Relaxed crystal structures

CaYSe2 (R-3m), relaxed in r2SCAN:
{"group": "R-3m", "cell": {"a": 4.096, "c": 20.427}, "sites": [["Ca", "3a", 0, 0, 0], ["Y", "3b", 0, 0, 0.5], ["Se", "6c", 0, 0, 0.2488]]}

CaThSe2 (R-3m), relaxed in r2SCAN:
{"group": "R-3m", "cell": {"a": 4.004, "c": 22.324}, "sites": [["Ca", "3a", 0, 0, 0], ["Th", "3b", 0, 0, 0.5], ["Se", "6c", 0, 0, 0.2547]]}

CaThSe2 (I41/amd), relaxed in r2SCAN:
{"group": "I4_1/amd", "origin": 1, "cell": {"a": 5.928, "c": 11.827}, "sites": [["Ca", "4a", 0, 0, 0], ["Th", "4b", 0, 0, 0.5], ["Se", "8e", 0, 0, 0.2449]]}

YScSe2 (R3m), relaxed in r2SCAN:
{"group": "R3m", "cell": {"a": 3.879, "c": 20.537}, "sites": [["Y", "3a", 0, 0, 0], ["Sc", "3a", 0, 0, 0.8235], ["Se", "3a", 0, 0, 0.2394], ["Se", "3a", 0, 0, 0.4196]]}

YScSe2 (P-3m1), relaxed in PBEsol:
{"group": "P-3m1", "cell": {"a": 3.803, "c": 6.914}, "sites": [["Y", "1a", 0, 0, 0], ["Sc", "1b", 0, 0, 0.5], ["Se", "2d", "1/3", "2/3", 0.2664]]}

CaYSe2 (P4/mmm), relaxed in r2SCAN:
{"group": "P4/mmm", "cell": {"a": 4.115, "c": 5.824}, "sites": [["Y", "1a", 0, 0, 0], ["Ca", "1d", 0.5, 0.5, 0.5], ["Se", "1c", 0.5, 0.5, 0], ["Se", "1b", 0, 0, 0.5]]}

YThSe2 (R-3m), relaxed in PBEsol:
{"group": "R-3m", "cell": {"a": 3.966, "c": 21.227}, "sites": [["Y", "3a", 0, 0, 0], ["Th", "3b", 0, 0, 0.5], ["Se", "6c", 0, 0, 0.2554]]}

YAcSe2 (R3m), relaxed in r2SCAN:
{"group": "R3m", "cell": {"a": 4.144, "c": 22.655}, "sites": [["Ac", "3a", 0, 0, 0], ["Y", "3a", 0, 0, 0.8243], ["Se", "3a", 0, 0, 0.2349], ["Se", "3a", 0, 0, 0.4236]]}

AcScSe2 (R3m), relaxed in r2SCAN:
{"group": "R3m", "cell": {"a": 4.029, "c": 22.176}, "sites": [["Ac", "3a", 0, 0, 0], ["Sc", "3a", 0, 0, 0.8256], ["Se", "3a", 0, 0, 0.2316], ["Se", "3a", 0, 0, 0.4292]]}

CaLuSe2 (I41/amd), relaxed in r2SCAN:
{"group": "I4_1/amd", "origin": 1, "cell": {"a": 5.73, "c": 11.508}, "sites": [["Ca", "4a", 0, 0, 0], ["Lu", "4b", 0, 0, 0.5], ["Se", "8e", 0, 0, 0.2541]]}

CaLuSe2 (R-3m), relaxed in r2SCAN:
{"group": "R-3m", "cell": {"a": 4.04, "c": 20.124}, "sites": [["Ca", "3a", 0, 0, 0], ["Lu", "3b", 0, 0, 0.5], ["Se", "6c", 0, 0, 0.2462]]}

CaThSe2 (R3m), relaxed in r2SCAN:
{"group": "R3m", "cell": {"a": 4.035, "c": 22.441}, "sites": [["Th", "3a", 0, 0, 0], ["Ca", "3a", 0, 0, 0.8282], ["Se", "3a", 0, 0, 0.2446], ["Se", "3a", 0, 0, 0.4195]]}

YScSe2 (P63/mmc), relaxed in r2SCAN:
{"group": "P6_3/mmc", "cell": {"a": 3.81, "c": 14.344}, "sites": [["Sc", "2a", 0, 0, 0], ["Y", "2b", 0, 0, 0.25], ["Se", "4f", "1/3", "2/3", 0.1148]]}

YScSe2 (P-3m1), relaxed in r2SCAN:
{"group": "P-3m1", "cell": {"a": 3.885, "c": 6.888}, "sites": [["Y", "1a", 0, 0, 0], ["Sc", "1b", 0, 0, 0.5], ["Se", "2d", "1/3", "2/3", 0.2658]]}
